Relaxed surfaces of Cs3SbSe4 (Pnma)

Miller indices refer to the conventional cell with roughly a = 10.1 Å, b = 11.7 Å, c = 10.1 Å. A slab's termination, or an adsorbate's site, needn't be the most stable one. Unless it was free, the lattice is the bulk crystal's, which may come from another functional.

A (101) slab (24 Cs, 8 Sb and 32 Se atoms), relaxed in r2SCAN+rVV10 with the first 32 atoms held:
64
Lattice="11.769 0 0 0 14.3532 0 0 0 31.5317" pbc="T T F"
Se 8.827 0.385 12.655
Se 8.827 10.239 12.727
Se 2.942 3.116 12.782
Cs 0.476 9.06 13.222
Cs 5.408 9.06 13.222
Sb 2.942 5.448 13.638
Cs 6.361 2.591 13.947
Cs 11.293 2.591 13.947
Cs 8.827 6.819 14.035
Sb 2.942 12.27 13.984
Se 0.89 13.564 14.418
Se 4.994 13.564 14.418
Se 0.89 5.849 14.943
Se 4.994 5.849 14.943
Cs 8.827 12.632 15.364
Se 2.942 10.296 15.46
Se 8.827 4.057 16.071
Cs 2.942 1.721 16.167
Se 6.775 8.504 16.589
Se 10.879 8.504 16.589
Se 6.775 0.789 17.114
Se 10.879 0.789 17.114
Sb 8.827 2.083 17.548
Cs 2.942 7.534 17.497
Cs 0.476 11.762 17.584
Cs 5.408 11.762 17.584
Sb 8.827 8.905 17.893
Cs 6.361 5.293 18.31
Cs 11.293 5.293 18.31
Se 8.827 11.237 18.75
Se 2.942 4.114 18.805
Se 2.942 13.968 18.877
Cs 8.827 5.733 8.252
Se 8.827 11.082 8.72
Se 6.728 1.576 9.403
Se 10.925 1.576 9.403
Se 6.783 7.9 10.162
Se 10.871 7.9 10.162
Sb 8.827 9.288 10.374
Cs 0.449 4.747 10.548
Cs 5.435 4.747 10.548
Cs 2.942 0.496 10.663
Sb 8.827 1.886 10.687
Cs 6.474 12.539 10.976
Cs 11.18 12.539 10.976
Se 8.827 4.235 11.549
Se 2.942 11.445 11.625
Se 2.942 6.951 11.672
Se 8.827 2.909 19.906
Se 8.827 7.402 19.86
Se 2.942 10.118 19.982
Cs 0.589 1.814 20.555
Cs 5.295 1.814 20.555
Sb 2.942 12.467 20.845
Cs 8.827 13.857 20.869
Cs 6.334 9.607 20.984
Cs 11.32 9.607 20.984
Sb 2.942 5.065 21.158
Se 0.898 6.453 21.37
Se 4.986 6.453 21.37
Se 0.844 12.778 22.129
Se 5.041 12.778 22.129
Se 2.942 3.271 22.812
Cs 2.942 8.62 23.28

A (012) slab (36 Cs, 12 Sb and 48 Se atoms), relaxed in r2SCAN+rVV10 with the first 66 atoms held:
96
Lattice="10.0192 0 0 0 25.684 0 0 0 35.1947" pbc="T T F"
Cs 4.503 11.155 12.57
Se 6.526 17.268 12.899
Cs 3.52 15.157 13.193
Cs 5.516 25.314 13.206
Se 9.981 15.208 13.309
Se 1.516 4.727 13.589
Cs 9.513 11.6 13.587
Sb 2.73 2.597 13.839
Se 1.959 9.068 13.953
Se 6.969 9.166 14.177
Sb 7.74 15.637 14.292
Cs 4.503 6.635 14.543
Se 6.526 13.507 14.542
Se 4.971 3.026 14.821
Cs 8.53 3.077 14.938
Cs 0.507 18.604 14.924
Se 1.516 0.966 15.231
Se 8.503 24.718 15.254
Cs 1.489 22.607 15.547
Cs 9.513 7.08 15.561
Se 5.048 22.658 15.664
Se 3.493 12.177 15.944
Cs 5.516 19.049 15.942
Sb 2.28 10.047 16.193
Se 3.051 16.518 16.308
Se 8.06 16.616 16.532
Sb 7.289 23.087 16.647
Cs 0.507 14.084 16.898
Se 8.503 20.957 16.896
Se 0.039 10.476 17.176
Cs 4.503 0.37 17.279
Cs 6.499 10.527 17.293
Se 6.526 6.483 17.609
Se 3.493 8.416 17.586
Cs 3.52 4.372 17.902
Cs 5.516 14.529 17.916
Se 9.981 4.423 18.019
Cs 9.513 0.814 18.297
Se 1.516 19.626 18.298
Sb 2.73 17.496 18.548
Se 1.959 23.967 18.663
Se 6.969 24.065 18.887
Sb 7.74 4.852 19.001
Se 6.526 2.722 19.251
Cs 4.503 21.534 19.253
Se 4.971 17.925 19.531
Cs 0.507 7.819 19.634
Cs 8.53 17.976 19.647
Se 1.516 15.865 19.941
Se 8.503 13.932 19.964
Cs 1.489 11.821 20.257
Cs 9.513 21.978 20.27
Se 5.048 11.872 20.374
Se 3.493 1.391 20.653
Cs 5.516 8.263 20.651
Sb 2.28 24.945 20.903
Se 3.051 5.732 21.017
Se 8.06 5.83 21.242
Sb 7.289 12.301 21.356
Cs 0.507 3.299 21.607
Se 8.503 10.171 21.606
Se 0.039 25.374 21.885
Cs 4.503 15.268 21.988
Cs 6.499 25.425 22.002
Se 3.493 23.314 22.295
Cs 5.516 3.743 22.625
Se 6.552 2.301 8.133
Cs 3.733 0.12 8.354
Se 0.028 0.286 8.686
Sb 7.737 0.657 9.531
Se 6.555 24.211 9.909
Cs 0.265 3.621 10.049
Se 8.563 9.747 10.536
Cs 1.37 7.586 10.944
Cs 5.536 4.177 11.047
Se 4.96 7.828 11.001
Se 2.947 1.608 11.56
Se 8.01 1.714 11.817
Sb 7.256 8.183 11.897
Cs 0.301 24.831 12.042
Se 8.425 6.004 12.251
Se 1.594 8.894 22.944
Cs 9.719 15.751 23.153
Sb 2.763 6.716 23.297
Se 2.01 13.184 23.377
Se 7.072 13.291 23.635
Cs 4.483 10.722 24.148
Se 5.059 7.07 24.194
Cs 8.649 7.312 24.251
Se 1.456 5.151 24.659
Cs 9.754 11.277 25.145
Se 3.465 16.372 25.286
Sb 2.282 14.241 25.664
Se 9.991 14.612 26.509
Cs 6.287 14.779 26.84
Se 3.467 12.597 27.061

A (101) slab (24 Cs, 8 Sb and 32 Se atoms), relaxed in r2SCAN+rVV10 with the first 26 atoms held:
64
Lattice="11.769 0 0 0 14.3532 0 0 0 30.1176" pbc="T T F"
Cs 0.476 9.06 12.515
Cs 5.408 9.06 12.515
Sb 2.942 5.448 12.931
Cs 6.361 2.591 13.24
Cs 11.293 2.591 13.24
Cs 8.827 6.819 13.328
Sb 2.942 12.27 13.277
Se 0.89 13.564 13.711
Se 4.994 13.564 13.711
Se 0.89 5.849 14.236
Se 4.994 5.849 14.236
Cs 8.827 12.632 14.657
Se 2.942 10.296 14.753
Se 8.827 4.057 15.364
Cs 2.942 1.721 15.46
Se 6.775 8.504 15.882
Se 10.879 8.504 15.882
Se 6.775 0.789 16.407
Se 10.879 0.789 16.407
Sb 8.827 2.083 16.841
Cs 2.942 7.534 16.79
Cs 0.476 11.762 16.877
Cs 5.408 11.762 16.877
Sb 8.827 8.905 17.186
Cs 6.361 5.293 17.603
Cs 11.293 5.293 17.603
Se 8.827 11.351 7.939
Cs 2.942 9.122 8.355
Se 6.699 1.507 8.827
Se 10.955 1.507 8.827
Se 6.679 8.199 9.275
Se 10.975 8.199 9.275
Sb 8.827 9.446 9.466
Cs 0.18 4.87 9.554
Cs 5.705 4.87 9.554
Cs 2.942 0.588 9.866
Sb 8.827 1.851 10.053
Cs 6.484 12.552 10.324
Cs 11.169 12.552 10.324
Se 2.942 6.907 10.91
Se 2.942 11.495 10.873
Se 8.827 4.17 10.987
Se 8.827 10.225 11.891
Se 8.827 0.309 11.997
Se 2.942 3.145 11.994
Se 8.827 11.209 18.124
Se 2.942 14.044 18.121
Se 2.942 4.128 18.226
Se 2.942 10.183 19.131
Se 8.827 2.858 19.244
Se 8.827 7.446 19.208
Cs 0.6 1.802 19.793
Cs 5.285 1.802 19.793
Sb 2.942 12.502 20.065
Cs 8.827 13.766 20.251
Cs 6.064 9.483 20.564
Cs 11.589 9.483 20.564
Sb 2.942 4.907 20.652
Se 0.794 6.154 20.842
Se 5.09 6.154 20.842
Se 0.814 12.847 21.29
Se 5.07 12.847 21.29
Cs 8.827 5.231 21.762
Se 2.942 3.002 22.178

A (001) slab (12 Cs, 4 Sb and 16 Se atoms), relaxed in r2SCAN+rVV10 with the first 14 atoms held:
32
Lattice="10.0192 0 0 0 11.769 0 0 0 28.5621" pbc="T T F"
Cs 5.516 0.476 12.267
Cs 5.516 5.408 12.267
Cs 1.489 8.827 13.329
Se 5.048 8.827 13.456
Se 8.503 6.775 13.905
Se 8.503 10.879 13.905
Sb 2.73 2.942 14.034
Sb 7.289 8.827 14.528
Se 1.516 0.89 14.657
Se 1.516 4.994 14.657
Se 4.971 2.942 15.106
Cs 8.53 2.942 15.233
Cs 4.503 6.361 16.295
Cs 4.503 11.293 16.295
Cs 3.761 2.942 8.029
Se 0.033 2.942 8.416
Se 6.566 0.856 8.82
Se 6.566 5.029 8.82
Sb 7.755 2.942 9.361
Cs 0.296 0.471 10.997
Cs 0.296 5.413 10.997
Se 2.938 2.942 11.549
Se 8.057 2.942 11.884
Se 1.962 8.827 16.678
Se 7.081 8.827 17.013
Cs 9.724 6.356 17.565
Cs 9.724 11.298 17.565
Sb 2.264 8.827 19.201
Se 3.453 6.74 19.742
Se 3.453 10.913 19.742
Se 9.986 8.827 20.146
Cs 6.258 8.827 20.533

A (102) slab (36 Cs, 12 Sb and 48 Se atoms), relaxed in r2SCAN+rVV10 with the first 44 atoms held:
96
Lattice="11.769 0 0 0 22.5204 0 0 0 31.5298" pbc="T T F"
Se 8.827 8.289 12.693
Se 2.942 4.868 12.762
Se 0.89 14.197 13.121
Se 4.994 14.197 13.121
Cs 6.361 10.792 13.216
Cs 11.293 10.792 13.216
Cs 0.476 20.644 13.742
Cs 5.408 20.644 13.742
Se 6.775 17.238 13.836
Se 10.879 17.238 13.836
Se 8.827 4.047 14.195
Se 2.942 0.626 14.264
Sb 2.942 6.373 14.739
Se 0.89 7.738 14.738
Se 4.994 7.738 14.738
Se 8.827 12.858 14.762
Sb 8.827 18.034 14.945
Cs 0.476 3.088 15.04
Cs 5.408 3.088 15.04
Cs 2.942 16.608 15.006
Se 8.827 20.517 15.013
Cs 2.942 10.675 15.597
Cs 8.827 7.155 15.933
Cs 8.827 1.222 16.524
Cs 6.361 14.742 16.49
Cs 11.293 14.742 16.49
Se 2.942 19.833 16.516
Sb 2.942 22.317 16.585
Se 2.942 4.972 16.768
Se 6.775 10.092 16.792
Se 10.879 10.092 16.792
Sb 8.827 11.457 16.791
Se 2.942 13.783 17.335
Se 8.827 17.204 17.266
Se 0.89 0.592 17.694
Se 4.994 0.592 17.694
Cs 6.361 19.707 17.788
Cs 11.293 19.707 17.788
Cs 0.476 7.038 18.314
Cs 5.408 7.038 18.314
Se 6.775 3.633 18.408
Se 10.879 3.633 18.408
Se 2.942 9.541 18.836
Se 8.827 12.962 18.767
Se 2.942 18.226 8.185
Cs 0.336 11.855 9.116
Cs 5.548 11.855 9.116
Se 6.687 8.494 9.346
Se 10.966 8.494 9.346
Se 2.942 14.359 9.6
Se 8.827 3.798 10.075
Sb 2.942 19.819 10.06
Se 0.854 21.149 10.171
Se 5.03 21.149 10.171
Sb 8.827 9.184 10.382
Cs 0.473 16.92 10.374
Cs 5.411 16.92 10.374
Se 8.827 11.712 10.506
Cs 2.942 7.806 10.768
Cs 2.942 1.44 10.861
Cs 8.827 21.123 11.031
Se 2.942 10.987 11.722
Cs 6.473 5.714 11.837
Cs 11.181 5.714 11.837
Sb 2.942 13.495 11.927
Sb 8.827 2.526 12.167
Cs 8.827 14.861 12.154
Se 2.942 18.468 12.202
Se 6.751 1.181 12.324
Se 10.903 1.181 12.324
Se 0.866 16.649 19.206
Se 5.018 16.649 19.206
Se 8.827 21.883 19.328
Cs 2.942 2.969 19.376
Sb 2.942 15.304 19.362
Sb 8.827 4.335 19.602
Cs 0.588 12.116 19.692
Cs 5.296 12.116 19.692
Se 8.827 6.843 19.808
Cs 2.942 19.227 20.499
Cs 8.827 16.39 20.669
Cs 8.827 10.024 20.762
Se 2.942 6.118 21.024
Sb 2.942 8.646 21.148
Cs 6.358 0.91 21.156
Cs 11.296 0.91 21.156
Se 6.739 19.201 21.359
Se 10.915 19.201 21.359
Se 2.942 14.032 21.455
Sb 8.827 20.531 21.47
Se 8.827 3.471 21.93
Se 0.803 9.336 22.184
Se 5.082 9.336 22.184
Cs 6.221 5.975 22.414
Cs 11.433 5.975 22.414
Se 8.827 22.124 23.344

A (110) slab (24 Cs, 8 Sb and 32 Se atoms), relaxed in r2SCAN+rVV10 with the first 28 atoms held:
64
Lattice="10.2776 0 0 0 15.4562 0 0 0 31.5794" pbc="T T F"
Cs 9.325 7.77 13.109
Cs 3.125 10.941 13.188
Se 5.515 4.908 13.305
Se 2.447 7.465 13.467
Sb 4.892 7.257 13.711
Cs 2.014 3.938 13.805
Cs 8.263 2.556 13.959
Sb 5.386 14.694 14.054
Se 7.83 14.486 14.298
Se 4.763 1.587 14.46
Cs 7.153 11.01 14.577
Cs 0.952 14.181 14.656
Se 0.376 10.671 15.614
Se 9.453 5.463 15.819
Se 4.314 13.241 15.76
Se 5.515 8.033 15.965
Cs 6.091 4.522 16.924
Cs 2.014 7.694 17.003
Se 9.901 1.661 17.12
Se 2.692 4.218 17.281
Sb 0.247 4.01 17.526
Cs 3.125 0.691 17.62
Cs 7.153 14.765 17.774
Sb 10.03 11.446 17.868
Se 7.586 11.238 18.113
Se 0.376 13.796 18.274
Cs 8.263 7.762 18.391
Cs 4.187 10.934 18.47
Se 9.452 12.321 8.141
Cs 1.872 14.483 8.972
Se 9.68 8.505 9.457
Cs 6.363 11.131 9.479
Se 2.707 10.991 9.569
Sb 0.222 10.805 9.79
Cs 2.749 7.411 9.868
Se 5.28 14.689 9.856
Sb 10.218 2.611 10.024
Cs 7.428 5.843 10.046
Se 7.699 2.393 10.323
Cs 4.209 2.43 10.927
Se 0.433 4.949 10.883
Cs 8.57 14.469 10.859
Se 4.478 13.669 11.773
Se 0.935 1.111 11.896
Se 5.936 8.667 11.937
Se 9.947 11.408 12.158
Se 4.808 7.296 19.422
Se 0.798 10.037 19.643
Se 6.074 2.137 19.683
Se 9.616 5.035 19.806
Cs 9.347 0.817 20.652
Cs 3.431 4.234 20.721
Se 5.572 13.755 20.696
Se 2.56 0.854 21.256
Cs 2.289 12.861 21.534
Sb 5.079 0.636 21.555
Se 0.141 4.015 21.723
Cs 7.887 11.293 21.711
Sb 5.361 7.899 21.79
Se 7.846 7.713 22.011
Cs 1.224 7.573 22.101
Se 4.541 10.199 22.122
Cs 7.011 4.22 22.607
Se 4.313 6.383 23.439

A (210) slab (36 Cs, 12 Sb and 48 Se atoms), relaxed in r2SCAN+rVV10 with the first 32 atoms held:
96
Lattice="10.2776 0 0 0 25.5817 0 0 0 29.649" pbc="T T F"
Cs 8.263 12.154 12.799
Cs 7.153 24.945 12.799
Se 9.901 5.189 13.081
Se 5.515 17.98 13.081
Se 4.763 11.378 13.566
Se 0.376 24.169 13.566
Se 5.963 2.692 13.708
Se 9.453 15.483 13.708
Sb 5.386 9.014 13.879
Sb 10.03 21.805 13.879
Cs 3.125 5.175 14.172
Se 7.83 8.889 14.174
Cs 2.014 17.965 14.172
Se 7.586 21.68 14.174
Cs 0.952 8.705 14.607
Cs 4.187 21.496 14.607
Cs 9.325 2.124 15.042
Cs 6.091 14.915 15.042
Se 2.447 1.94 15.475
Cs 7.153 5.654 15.477
Se 2.692 14.731 15.475
Cs 8.263 18.445 15.477
Sb 4.892 1.814 15.77
Sb 0.247 14.605 15.77
Se 4.314 8.137 15.941
Se 0.825 20.928 15.941
Se 9.901 12.242 16.083
Se 5.515 25.033 16.083
Se 0.376 5.64 16.568
Se 4.763 18.431 16.568
Cs 3.125 11.465 16.85
Cs 2.014 24.256 16.85
Cs 8.34 1.327 8.111
Cs 7.076 14.118 8.111
Se 9.357 4.775 9.004
Sb 10.076 11.232 9.021
Se 6.059 17.566 9.004
Sb 5.34 24.023 9.021
Cs 1.747 7.306 9.175
Cs 3.391 20.097 9.175
Se 5.064 0.948 9.291
Se 7.578 10.854 9.341
Se 0.075 13.739 9.291
Se 7.838 23.645 9.341
Se 5.183 7.798 9.855
Cs 4.132 11.208 9.941
Se 10.234 20.589 9.855
Cs 1.007 23.999 9.941
Cs 6.122 4.182 10.524
Cs 9.295 16.973 10.524
Se 2.662 4.175 10.707
Se 2.477 16.966 10.707
Cs 8.491 7.805 10.886
Cs 6.926 20.596 10.886
Sb 0.228 3.902 11.036
Sb 4.91 16.693 11.036
Se 0.832 10.256 11.215
Se 4.307 23.047 11.215
Se 9.855 1.53 11.399
Se 5.561 14.321 11.399
Se 4.446 7.364 12.006
Se 0.693 20.155 12.006
Cs 3.133 0.784 12.168
Cs 2.005 13.575 12.168
Cs 7.144 10.045 17.481
Cs 8.272 22.836 17.481
Se 5.832 3.465 17.643
Se 9.585 16.256 17.643
Se 0.422 9.299 18.25
Se 4.717 22.09 18.25
Se 9.446 0.573 18.434
Se 5.97 13.364 18.434
Sb 10.049 6.927 18.613
Sb 5.367 19.718 18.613
Cs 1.787 3.024 18.763
Cs 3.352 15.814 18.763
Se 7.616 6.653 18.942
Se 7.801 19.444 18.942
Cs 4.156 6.647 19.125
Cs 0.983 19.438 19.125
Cs 9.271 12.412 19.708
Cs 6.146 25.202 19.708
Se 5.095 3.03 19.794
Se 0.044 15.821 19.794
Se 2.439 12.766 20.308
Se 2.699 25.557 20.308
Se 5.214 9.88 20.358
Se 10.202 22.671 20.358
Cs 8.53 3.522 20.474
Cs 6.886 16.313 20.474
Se 0.92 6.054 20.645
Sb 4.938 12.388 20.628
Se 4.219 18.845 20.645
Sb 0.201 25.179 20.628
Cs 1.937 9.502 21.538
Cs 3.201 22.293 21.538

A (021) slab (36 Cs, 12 Sb and 48 Se atoms), relaxed in r2SCAN+rVV10 with the first 50 atoms held:
96
Lattice="10.0192 0 0 0 23.6859 0 0 0 33.0821" pbc="T T F"
Sb 2.28 8.631 12.588
Sb 7.74 20.903 12.834
Se 0.039 9.561 13.121
Cs 6.499 9.672 13.184
Cs 4.503 4.908 13.299
Se 8.503 13.998 13.297
Se 1.516 2.808 13.671
Cs 9.513 5.872 13.85
Se 3.051 22.812 13.927
Se 8.06 23.024 14.048
Cs 4.503 16.278 14.125
Se 6.526 19.342 14.305
Se 3.493 8.152 14.679
Cs 9.513 17.242 14.677
Cs 1.489 12.479 14.791
Se 5.048 12.589 14.855
Sb 2.73 1.247 15.141
Sb 7.289 13.519 15.387
Se 4.971 2.178 15.674
Cs 8.53 2.288 15.738
Se 6.526 6.615 15.85
Cs 0.507 21.211 15.852
Se 3.493 19.11 16.224
Cs 5.516 22.175 16.404
Se 1.959 15.429 16.48
Se 6.969 15.641 16.602
Cs 0.507 8.895 16.678
Se 8.503 11.959 16.858
Se 1.516 0.769 17.232
Cs 5.516 9.858 17.23
Cs 3.52 5.095 17.345
Se 9.981 5.206 17.408
Sb 2.28 17.55 17.695
Sb 7.74 6.136 17.941
Se 0.039 18.48 18.227
Cs 6.499 18.591 18.291
Cs 4.503 13.828 18.405
Se 8.503 22.917 18.403
Se 1.516 11.727 18.777
Se 3.051 8.045 19.034
Cs 9.513 14.791 18.957
Cs 4.503 1.511 19.232
Se 8.06 8.257 19.155
Se 6.526 4.575 19.412
Cs 9.513 2.475 19.784
Se 3.493 17.071 19.785
Cs 1.489 21.398 19.898
Se 5.048 21.508 19.961
Sb 2.73 10.166 20.248
Sb 7.289 22.439 20.494
Se 8.599 4.829 8.162
Se 2.848 14.151 8.507
Cs 9.057 20.269 8.608
Se 1.571 18.082 9.115
Cs 9.468 8.036 9.351
Cs 1.504 3.645 9.77
Se 5.018 3.57 9.759
Sb 2.795 16.11 9.971
Sb 7.243 4.548 10.2
Cs 0.6 12.351 10.629
Se 5.113 16.836 10.555
Se 6.512 21.365 10.726
Cs 8.607 16.833 10.873
Cs 5.24 13.317 11.219
Se 2.015 6.576 11.278
Se 3.44 10.365 11.258
Se 6.958 6.733 11.37
Cs 0.42 0.041 11.64
Se 8.497 3.08 11.823
Cs 5.588 0.947 12.042
Se 1.668 15.409 12.12
Cs 3.544 19.711 12.059
Se 9.952 19.987 12.131
Cs 0.579 6.437 21.04
Se 4.942 11.083 20.951
Cs 8.553 11.358 21.024
Se 6.678 15.66 20.962
Se 3.488 4.303 21.259
Cs 5.43 7.343 21.442
Se 1.949 0.65 21.712
Se 7.025 0.807 21.804
Se 8.45 20.705 21.824
Cs 0.23 17.752 21.864
Cs 3.597 14.237 22.209
Se 1.503 9.705 22.356
Se 0.103 14.233 22.527
Cs 5.61 18.718 22.453
Sb 2.233 2.835 22.882
Sb 7.805 14.96 23.111
Cs 6.514 3.738 23.313
Se 0.008 3.813 23.323
Cs 4.458 23.034 23.731
Se 6.581 12.988 23.967
Cs 4.048 10.8 24.474
Se 7.857 16.918 24.575
Se 3.59 2.555 24.92

A (010) slab (24 Cs, 8 Sb and 32 Se atoms), relaxed in r2SCAN+rVV10 with the first 40 atoms held:
64
Lattice="10.0192 0 0 0 10.2776 0 0 0 38.9656" pbc="T T F"
Se 3.493 5.515 12.708
Se 8.503 9.901 12.708
Cs 4.503 2.014 13.122
Cs 9.513 3.125 13.122
Cs 0.507 7.153 14.075
Cs 5.516 8.263 14.075
Se 1.516 0.376 14.489
Se 6.526 4.763 14.489
Se 4.971 0.825 16.541
Cs 8.53 0.952 16.541
Cs 3.52 4.187 16.541
Se 9.981 4.314 16.541
Sb 7.74 5.386 16.541
Se 3.051 7.586 16.541
Se 8.06 7.83 16.541
Sb 2.73 10.03 16.541
Se 1.516 0.376 18.592
Se 6.526 4.763 18.592
Cs 0.507 7.153 19.007
Cs 5.516 8.263 19.007
Cs 4.503 2.014 19.959
Cs 9.513 3.125 19.959
Se 3.493 5.515 20.373
Se 8.503 9.901 20.373
Sb 7.289 0.247 22.425
Se 1.959 2.447 22.425
Se 6.969 2.692 22.425
Sb 2.28 4.892 22.425
Se 0.039 5.963 22.425
Cs 6.499 6.091 22.425
Cs 1.489 9.325 22.425
Se 5.048 9.453 22.425
Se 3.493 5.515 24.477
Se 8.503 9.901 24.477
Cs 4.503 2.014 24.891
Cs 9.513 3.125 24.891
Cs 0.507 7.153 25.844
Cs 5.516 8.263 25.844
Se 1.516 0.376 26.258
Se 6.526 4.763 26.258
Cs 4.567 1.961 8.193
Cs 9.576 3.177 8.193
Se 3.502 5.486 8.556
Se 8.511 9.93 8.556
Sb 7.326 0.297 10.617
Se 1.993 2.36 10.588
Se 7.003 2.779 10.588
Sb 2.317 4.842 10.617
Se 0.032 5.838 10.621
Cs 6.488 6.301 10.59
Cs 1.478 9.115 10.59
Se 5.041 9.579 10.621
Se 4.978 0.699 28.345
Se 9.988 4.44 28.345
Sb 7.702 5.435 28.349
Sb 2.693 9.981 28.349
Cs 8.541 1.162 28.376
Cs 3.532 3.976 28.376
Se 3.017 7.499 28.377
Se 8.026 7.917 28.377
Se 1.508 0.347 30.409
Se 6.518 4.792 30.409
Cs 0.443 7.1 30.772
Cs 5.452 8.316 30.772
